Relaxed structures: F-43m BeTe(110) on I-42d AgGaSe2(101)

5 cells of BeTe(110) on 3 of AgGaSe2(101), with [1-12] along [11-1]; the film is strained by +4.3% and −4.7% in the plane and +0.9% along its normal. The learned potential PET-MAD placed the film on the substrate, for up to three pairs of terminations. DFT then relaxed up to 6 Å on each side of the interface, with the rest of the substrate held and the rest of the film rigid, and the same atoms of each slab alone.

The interface (30 Ag, 50 Be, 30 Ga, 60 Se and 50 Te atoms), relaxed in r2SCAN+rVV10:
220
Lattice="-2.9908 6.2408 0 -14.9538 -6.2408 0 0 0 60.48" pbc="T T F"
Se -16.352 -2.275 7.731
Se -10.371 -2.275 7.731
Se -7.38 3.966 7.731
Se -13.336 -4.644 8.551
Se -10.345 1.597 8.551
Se -4.364 1.597 8.551
Ga -15.307 -0.515 8.82
Ga -9.325 -0.515 8.82
Ga -3.344 -0.515 8.82
Ga -11.962 -2.857 9.406
Ga -8.971 3.384 9.406
Ga -2.99 3.384 9.406
Se -13.319 -0.884 10.035
Se -7.338 -0.884 10.035
Se -4.347 5.357 10.035
Ag -14.793 -5.023 10.707
Ag -11.802 1.218 10.707
Ag -5.821 1.218 10.707
Se -10.681 -3.306 11.425
Se -7.69 2.935 11.425
Se -1.709 2.935 11.425
Ag -14.954 -1.395 12.046
Ag -8.972 -1.395 12.046
Ag -5.982 4.845 12.046
Se -16.449 0.619 12.901
Se -10.468 0.619 12.901
Se -4.486 0.619 12.901
Ga -11.963 -3.792 13.396
Ga -8.972 2.449 13.396
Ga -2.991 2.449 13.396
Se -13.274 -1.873 14.052
Se -7.293 -1.873 14.052
Se -4.302 4.367 14.052
Ga -14.954 -6.196 14.708
Ga -11.963 0.045 14.708
Ga -5.981 0.045 14.708
Se -10.468 -4.365 15.203
Se -7.477 1.875 15.203
Se -1.495 1.875 15.203
Ag -14.954 -2.359 16.02
Ag -8.972 -2.359 16.02
Ag -5.981 3.882 16.02
Se -16.633 -0.44 16.677
Se -10.652 -0.44 16.677
Se -4.67 -0.44 16.677
Ag -11.963 -4.762 17.333
Ag -8.972 1.478 17.333
Ag -2.991 1.478 17.333
Se -13.458 -2.756 18.151
Se -7.477 -2.756 18.151
Se -4.486 3.485 18.151
Ga -11.963 -0.925 18.645
Ga -5.981 -0.925 18.645
Ga -2.991 5.315 18.645
Se -13.274 0.993 19.302
Se -7.293 0.993 19.302
Se -1.311 0.993 19.302
Ga -14.954 -3.329 19.958
Ga -8.972 -3.329 19.958
Ga -5.981 2.912 19.958
Se -16.449 -1.499 20.453
Se -10.468 -1.499 20.453
Se -4.486 -1.499 20.453
Ag -14.954 0.508 21.27
Ag -8.972 0.508 21.27
Ag -2.991 0.508 21.27
Se -13.642 -3.815 21.927
Se -10.652 2.426 21.927
Se -4.67 2.426 21.927
Ag -11.963 -1.896 22.583
Ag -5.981 -1.896 22.583
Ag -2.991 4.345 22.583
Se -13.458 0.111 23.401
Se -7.477 0.111 23.401
Se -1.495 0.111 23.401
Ga -14.954 -4.3 23.895
Ga -11.963 1.941 23.895
Ga -5.981 1.941 23.895
Se -16.265 -2.381 24.552
Se -10.284 -2.381 24.552
Se -7.293 3.86 24.552
Ga -14.954 -0.463 25.208
Ga -8.972 -0.463 25.208
Ga -2.991 -0.463 25.208
Se -13.458 -4.873 25.703
Se -10.468 1.368 25.703
Se -4.486 1.368 25.703
Ag -11.963 -2.867 26.52
Ag -8.972 3.374 26.52
Ag -2.991 3.374 26.52
Se -13.642 -0.948 27.177
Se -7.661 -0.948 27.177
Se -4.67 5.293 27.177
Ag -14.87 -5.37 27.82
Ag -11.754 0.76 27.901
Ag -5.886 0.947 27.944
Se -10.374 -3.506 28.584
Se -1.456 2.873 28.585
Se -7.432 3.006 28.658
Ga -14.938 -1.558 29.092
Ga -8.992 -1.596 29.103
Ga -6.004 4.909 29.155
Se -16.36 0.265 29.828
Se -10.217 0.335 29.949
Se -4.194 0.635 30.008
Ga -11.979 -4.107 30.333
Se -13.048 -1.982 30.519
Ga -8.89 2.334 30.459
Ga -2.808 2.671 30.562
Se -7.461 -2.105 30.927
Se -4.38 4.509 30.883
Ag -5.793 -0.129 31.904
Ag -15.123 -5.848 31.962
Ag -11.548 -0.283 32.202
Ag -8.856 -3.594 32.421
Se -16.167 -3.474 32.365
Se -14.001 1.259 32.409
Se -7.747 1.656 32.454
Ag -5.609 2.973 32.472
Ag -14.42 -1.45 32.748
Be -12.12 -4.955 34.355
Te -5.77 -1.396 34.404
Te -17.075 -0.231 34.411
Be -8.45 2.386 34.406
Be -1.926 3.477 34.355
Te -12.498 -2.49 34.502
Te -10.59 1.188 34.543
Te -4.038 2.317 34.588
Be -10.598 -1.165 34.929
Be -3.948 -0.022 34.974
Te -15.627 -3.296 36.424
Be -0.29 0.49 36.441
Te -13.924 0.582 36.446
Te -9.043 -1.988 36.502
Be -13.623 -1.89 36.543
Te -2.394 -0.793 36.543
Be -6.942 -0.697 36.451
Te -7.284 1.743 36.467
Be -11.837 1.771 36.544
Be -5.201 2.976 36.567
Te -12.372 -2.586 38.509
Te -5.769 -1.373 38.487
Be -10.281 -1.332 38.527
Te -17.12 -0.145 38.506
Be -3.673 -0.109 38.519
Te -10.571 1.135 38.512
Be -15.072 1.176 38.503
Be -8.478 2.392 38.49
Te -3.964 2.353 38.538
Be -1.868 3.614 38.465
Te -15.642 -3.243 40.514
Be -13.555 -1.97 40.515
Te -9.062 -1.994 40.514
Be -6.975 -0.722 40.515
Te -2.482 -0.746 40.514
Te -13.847 0.502 40.514
Be -0.396 0.526 40.515
Te -7.268 1.75 40.514
Be -11.761 1.774 40.515
Be -5.181 3.023 40.515
Te -12.352 -2.619 42.528
Te -5.772 -1.37 42.528
Be -10.265 -1.346 42.529
Te -17.137 -0.122 42.528
Be -3.685 -0.098 42.529
Te -10.557 1.126 42.528
Be -15.05 1.15 42.529
Be -8.471 2.399 42.529
Te -3.978 2.374 42.528
Be -1.891 3.647 42.529
Te -15.642 -3.243 44.541
Be -13.555 -1.97 44.542
Te -9.062 -1.994 44.541
Be -6.975 -0.722 44.542
Te -2.482 -0.746 44.541
Te -13.847 0.502 44.541
Be -0.396 0.526 44.542
Te -7.268 1.75 44.541
Be -11.761 1.774 44.542
Be -5.181 3.023 44.542
Te -12.352 -2.619 46.555
Te -5.772 -1.37 46.555
Be -10.265 -1.346 46.555
Te -17.137 -0.122 46.555
Be -3.685 -0.098 46.555
Te -10.557 1.126 46.555
Be -15.05 1.15 46.555
Be -8.471 2.399 46.555
Te -3.978 2.374 46.555
Be -1.891 3.647 46.555
Be -13.568 -1.963 48.542
Be -6.988 -0.714 48.542
Be -0.409 0.534 48.542
Be -11.774 1.782 48.542
Be -5.194 3.03 48.542
Te -15.655 -3.235 48.577
Te -9.075 -1.987 48.577
Te -2.495 -0.739 48.577
Te -13.86 0.509 48.577
Te -7.28 1.758 48.577
Te -12.362 -2.616 50.556
Be -10.258 -1.354 50.649
Te -5.782 -1.368 50.556
Te -17.147 -0.12 50.556
Be -3.678 -0.106 50.649
Be -15.043 1.142 50.649
Te -10.568 1.128 50.556
Be -8.463 2.391 50.649
Te -3.988 2.376 50.556
Be -1.884 3.639 50.649
Be -13.929 -1.781 52.133
Be -7.349 -0.533 52.133
Be -0.769 0.715 52.133
Be -12.134 1.963 52.133
Be -5.554 3.211 52.133
Te -15.763 -3.194 52.763
Te -9.184 -1.945 52.763
Te -2.604 -0.697 52.763
Te -13.969 0.551 52.763
Te -7.389 1.799 52.763

The strained slab of F-43m BeTe(110) alone (50 Be and 50 Te atoms), relaxed in r2SCAN+rVV10:
100
Lattice="-2.9908 6.2408 0 -14.9538 -6.2408 0 0 0 32" pbc="T T F"
Te -12.475 -2.563 6.774
Te -5.897 -1.315 6.773
Te -17.261 -0.066 6.774
Te -10.68 1.183 6.774
Te -4.1 2.43 6.773
Be -12.434 -4.896 7.401
Be -10.639 -1.15 7.401
Be -4.063 0.097 7.402
Be -8.845 2.594 7.402
Be -2.266 3.842 7.4
Be -13.546 -1.965 8.885
Be -6.968 -0.717 8.884
Be -0.389 0.53 8.886
Be -11.754 1.781 8.885
Be -5.173 3.027 8.884
Te -15.648 -3.23 8.974
Te -9.071 -1.98 8.975
Te -2.491 -0.734 8.975
Te -13.854 0.515 8.975
Te -7.275 1.762 8.976
Te -12.361 -2.605 10.956
Te -5.783 -1.358 10.955
Be -10.277 -1.331 10.991
Te -17.148 -0.109 10.956
Be -3.696 -0.085 10.991
Te -10.569 1.14 10.956
Be -15.061 1.165 10.991
Be -8.482 2.412 10.991
Te -3.988 2.387 10.954
Be -1.902 3.66 10.99
Te -15.643 -3.239 12.979
Be -13.556 -1.966 12.979
Te -9.063 -1.991 12.979
Be -6.976 -0.718 12.979
Te -2.483 -0.743 12.979
Te -13.848 0.506 12.979
Be -0.397 0.53 12.979
Be -11.761 1.778 12.979
Te -7.268 1.754 12.979
Be -5.182 3.026 12.979
Te -12.353 -2.615 14.992
Te -5.773 -1.367 14.992
Be -10.266 -1.342 14.993
Te -17.138 -0.119 14.992
Be -3.686 -0.094 14.993
Te -10.558 1.13 14.992
Be -15.051 1.154 14.993
Be -8.472 2.402 14.993
Te -3.978 2.378 14.992
Be -1.892 3.651 14.993
Te -15.643 -3.239 17.006
Be -13.556 -1.966 17.006
Te -9.063 -1.991 17.006
Be -6.976 -0.718 17.006
Te -2.483 -0.743 17.006
Te -13.848 0.506 17.006
Be -0.397 0.53 17.006
Be -11.761 1.778 17.006
Te -7.268 1.754 17.006
Be -5.182 3.026 17.006
Te -12.353 -2.615 19.019
Te -5.773 -1.367 19.019
Be -10.266 -1.342 19.02
Te -17.138 -0.119 19.019
Be -3.686 -0.094 19.02
Te -10.558 1.13 19.019
Be -15.051 1.154 19.02
Be -8.472 2.402 19.02
Te -3.978 2.378 19.019
Be -1.892 3.651 19.02
Te -15.655 -3.231 21.041
Be -13.569 -1.959 21.006
Te -9.076 -1.983 21.041
Be -6.989 -0.711 21.006
Te -2.496 -0.735 21.041
Te -13.861 0.513 21.041
Be -0.41 0.537 21.006
Be -11.774 1.786 21.006
Te -7.281 1.761 21.041
Be -5.195 3.034 21.006
Te -12.363 -2.612 23.021
Te -5.783 -1.364 23.021
Te -17.148 -0.116 23.021
Te -10.568 1.132 23.021
Te -3.989 2.38 23.021
Be -10.259 -1.35 23.114
Be -3.679 -0.102 23.114
Be -15.044 1.146 23.114
Be -8.464 2.394 23.114
Be -1.885 3.643 23.114
Be -13.93 -1.778 24.598
Be -7.35 -0.53 24.598
Be -0.77 0.719 24.598
Be -12.135 1.967 24.598
Be -5.555 3.215 24.598
Te -15.764 -3.19 25.227
Te -9.184 -1.942 25.227
Te -2.605 -0.693 25.227
Te -13.97 0.555 25.227
Te -7.39 1.803 25.227

The interface (30 Ag, 50 Be, 30 Ga, 60 Se and 50 Te atoms), relaxed in r2SCAN+rVV10:
220
Lattice="-2.9908 6.2408 0 -14.9538 -6.2408 0 0 0 60.48" pbc="T T F"
Se -14.061 0.16 7.656
Se -8.079 0.16 7.656
Se -2.098 0.16 7.656
Ag -12.154 -1.287 8.203
Ag -6.172 -1.287 8.203
Ag -3.182 4.954 8.203
Ag -15.261 -4.776 8.99
Ag -12.27 1.465 8.99
Ag -6.289 1.465 8.99
Se -16.313 -2.357 9.483
Se -10.332 -2.358 9.483
Se -7.341 3.883 9.483
Ga -14.873 -0.385 9.818
Ga -8.891 -0.385 9.818
Ga -2.91 -0.385 9.818
Se -13.243 -4.753 10.591
Se -10.252 1.488 10.591
Se -4.271 1.488 10.591
Ga -11.958 -2.797 11.233
Ga -8.967 3.444 11.233
Ga -2.985 3.444 11.233
Se -13.462 -0.981 11.717
Se -7.48 -0.981 11.717
Se -4.489 5.259 11.717
Ag -14.954 -5.225 12.538
Ag -11.963 1.016 12.538
Ag -5.981 1.016 12.538
Se -10.652 -3.307 13.194
Se -7.661 2.934 13.194
Se -1.679 2.934 13.194
Ag -14.954 -1.388 13.85
Ag -8.972 -1.388 13.85
Ag -5.981 4.853 13.85
Se -16.449 0.619 14.668
Se -10.468 0.619 14.668
Se -4.486 0.619 14.668
Ga -11.963 -3.792 15.163
Ga -8.972 2.449 15.163
Ga -2.991 2.449 15.163
Se -13.274 -1.873 15.819
Se -7.293 -1.873 15.819
Se -4.302 4.367 15.819
Ga -14.954 -6.196 16.475
Ga -11.963 0.045 16.475
Ga -5.981 0.045 16.475
Se -10.468 -4.365 16.97
Se -7.477 1.875 16.97
Se -1.495 1.875 16.97
Ag -14.954 -2.359 17.788
Ag -8.972 -2.359 17.788
Ag -5.981 3.882 17.788
Se -16.633 -0.44 18.444
Se -10.652 -0.44 18.444
Se -4.67 -0.44 18.444
Ag -11.963 -4.762 19.1
Ag -8.972 1.478 19.1
Ag -2.991 1.478 19.1
Se -13.458 -2.756 19.918
Se -7.477 -2.756 19.918
Se -4.486 3.485 19.918
Ga -11.963 -0.925 20.413
Ga -5.981 -0.925 20.413
Ga -2.991 5.315 20.413
Se -13.274 0.993 21.069
Se -7.293 0.993 21.069
Se -1.311 0.993 21.069
Ga -14.954 -3.329 21.725
Ga -8.972 -3.329 21.725
Ga -5.981 2.912 21.725
Se -16.449 -1.499 22.22
Se -10.468 -1.499 22.22
Se -4.486 -1.499 22.22
Ag -14.954 0.508 23.038
Ag -8.972 0.508 23.038
Ag -2.991 0.508 23.038
Se -13.642 -3.815 23.694
Se -10.652 2.426 23.694
Se -4.67 2.426 23.694
Ag -11.963 -1.896 24.35
Ag -5.981 -1.896 24.35
Ag -2.991 4.345 24.35
Se -13.458 0.111 25.168
Se -7.477 0.111 25.168
Se -1.495 0.111 25.168
Ga -14.954 -4.3 25.663
Ga -11.963 1.941 25.663
Ga -5.981 1.941 25.663
Se -16.265 -2.381 26.319
Se -10.284 -2.381 26.319
Se -7.293 3.86 26.319
Ga -14.954 -0.463 26.975
Ga -8.972 -0.463 26.975
Ga -2.991 -0.463 26.975
Se -13.458 -4.873 27.47
Se -10.468 1.368 27.47
Se -4.486 1.368 27.47
Ag -11.933 -2.9 28.285
Ag -3.042 3.433 28.292
Ag -8.828 3.291 28.429
Se -13.693 -1.073 28.934
Se -7.6 -0.961 28.906
Se -4.799 5.281 29.002
Ag -11.947 0.743 29.5
Ag -14.986 -5.337 29.565
Ag -5.929 0.968 29.612
Se -10.307 -3.349 30.297
Se -1.534 2.93 30.39
Se -7.408 2.929 30.646
Ga -8.944 -1.444 30.839
Ga -15.053 -1.443 30.9
Ga -3.082 -1.256 31.084
Se -16.235 0.547 31.498
Se -10.477 0.25 31.569
Se -4.473 0.608 31.768
Ga -11.908 -3.784 31.985
Ga -9.146 2.146 32.174
Ga -3.066 2.511 32.204
Se -7.221 -1.928 32.538
Se -4.035 4.768 32.461
Se -13.488 -2.13 32.679
Te -10.405 -3.216 34.396
Be -8.329 -1.805 34.4
Te -1.777 1.881 34.434
Be -14.755 -2.764 34.483
Te -8.495 0.83 34.514
Be -4.745 5.46 34.462
Te -6.927 4.428 34.554
Te -15.367 -0.437 34.718
Be -13.383 0.727 35.036
Be -6.647 2.177 35.088
Te -13.686 -3.629 36.548
Be -11.559 -2.506 36.505
Te -7.17 -2.384 36.505
Be -9.779 1.413 36.536
Be -3.057 2.573 36.485
Te -3.512 5.008 36.536
Be -5.018 -1.208 36.578
Te -11.774 -0.015 36.567
Te -5.144 1.277 36.613
Be -16.446 0.136 36.698
Te -8.556 0.712 38.544
Te -10.357 -3.091 38.551
Be -14.85 -3.003 38.577
Be -8.303 -1.78 38.568
Be -1.71 -0.577 38.555
Te -15.155 -0.546 38.615
Be -13.046 0.677 38.574
Te -1.951 1.918 38.559
Be -6.446 1.962 38.583
Te -6.795 4.409 38.587
Te -13.647 -3.689 40.581
Be -11.56 -2.416 40.582
Te -7.067 -2.441 40.581
Be -4.98 -1.168 40.582
Be -16.345 0.08 40.582
Te -11.852 0.056 40.581
Be -9.766 1.328 40.582
Te -5.273 1.304 40.581
Be -3.186 2.576 40.582
Te -3.478 5.048 40.581
Te -10.357 -3.065 42.595
Be -14.85 -3.04 42.596
Be -8.27 -1.792 42.596
Te -15.142 -0.568 42.595
Be -1.691 -0.544 42.596
Be -13.056 0.704 42.596
Te -8.562 0.68 42.595
Te -1.983 1.928 42.595
Be -6.476 1.952 42.596
Te -6.768 4.424 42.595
Te -13.647 -3.689 44.608
Be -11.56 -2.416 44.609
Te -7.067 -2.441 44.608
Be -4.98 -1.168 44.609
Be -16.345 0.08 44.609
Te -11.852 0.056 44.608
Be -9.766 1.328 44.609
Te -5.273 1.304 44.608
Be -3.186 2.576 44.609
Te -3.478 5.048 44.608
Te -10.357 -3.065 46.622
Be -14.85 -3.04 46.623
Be -8.27 -1.792 46.623
Te -15.142 -0.568 46.622
Be -1.691 -0.544 46.623
Be -13.056 0.704 46.623
Te -8.562 0.68 46.622
Te -1.983 1.928 46.622
Be -6.476 1.952 46.623
Te -6.768 4.424 46.622
Te -13.66 -3.681 48.644
Be -11.573 -2.409 48.609
Te -7.08 -2.433 48.644
Be -4.994 -1.161 48.609
Be -16.358 0.088 48.609
Te -11.865 0.063 48.644
Be -9.779 1.336 48.609
Te -5.286 1.312 48.644
Be -3.199 2.584 48.609
Te -3.491 5.056 48.644
Te -10.367 -3.063 50.623
Te -15.152 -0.566 50.623
Te -8.573 0.682 50.623
Te -1.993 1.93 50.623
Te -6.778 4.426 50.623
Be -14.843 -3.048 50.717
Be -8.263 -1.8 50.717
Be -1.683 -0.552 50.717
Be -13.048 0.696 50.717
Be -6.469 1.944 50.717
Be -11.934 -2.228 52.201
Be -5.354 -0.98 52.201
Be -16.719 0.269 52.201
Be -10.139 1.517 52.201
Be -3.56 2.765 52.201
Te -13.768 -3.64 52.83
Te -7.189 -2.392 52.83
Te -11.974 0.105 52.83
Te -5.394 1.353 52.83
Te -3.6 5.097 52.83
